Relaxed crystal structures

SmFe2Co2B (Cmm2), relaxed in r2SCAN:
{"group": "Cmm2", "cell": {"a": 5.165, "b": 8.834, "c": 6.894}, "sites": [["Sm", "2a", 0, 0, 0], ["Sm", "2a", 0, 0, 0.4944], ["Fe", "4c", 0.25, 0.25, 0.7145], ["Fe", "4e", 0, 0.3348, 0.008], ["Co", "2b", 0, 0.5, 0.2891], ["Co", "2b", 0, 0.5, 0.7147], ["Co", "4c", 0.25, 0.25, 0.2902], ["B", "4e", 0, 0.3337, 0.498]]}

YMo2Fe5Co5 (P-1), relaxed in r2SCAN:
{"group": "P-1", "cell": {"a": 4.727, "b": 6.502, "c": 6.456, "alpha": 82.69, "beta": 68.58, "gamma": 69.07}, "sites": [["Y", "1a", 0, 0, 0], ["Mo", "2i", 0.3599, 0.6377, 0.6401], ["Fe", "1b", 0, 0, 0.5], ["Fe", "1e", 0.5, 0.5, 0], ["Fe", "1f", 0.5, 0, 0.5], ["Fe", "2i", 0.0038, 0.3585, 0.6438], ["Co", "1c", 0, 0.5, 0], ["Co", "2i", 0.2708, 0.2287, 0.2268], ["Co", "2i", 0.4981, 0.782, 0.218]]}

SmFeCo (Imma), relaxed in r2SCAN:
{"group": "Imma", "cell": {"a": 5.268, "b": 5.347, "c": 7.057}, "sites": [["Sm", "4e", 0, 0.25, 0.6301], ["Fe", "4c", 0.25, 0.25, 0.25], ["Co", "4a", 0, 0, 0]]}

ScFe3Co8Ga4 (R-3m), relaxed in r2SCAN:
{"group": "R-3m", "cell": {"a": 4.049, "c": 39.923}, "sites": [["Sc", "3a", 0, 0, 0], ["Fe", "3b", 0, 0, 0.5], ["Fe", "6c", 0, 0, 0.2485], ["Co", "6c", 0, 0, 0.0654], ["Co", "6c", 0, 0, 0.1872], ["Co", "6c", 0, 0, 0.3095], ["Co", "6c", 0, 0, 0.4388], ["Ga", "6c", 0, 0, 0.1261], ["Ga", "6c", 0, 0, 0.3768]]}
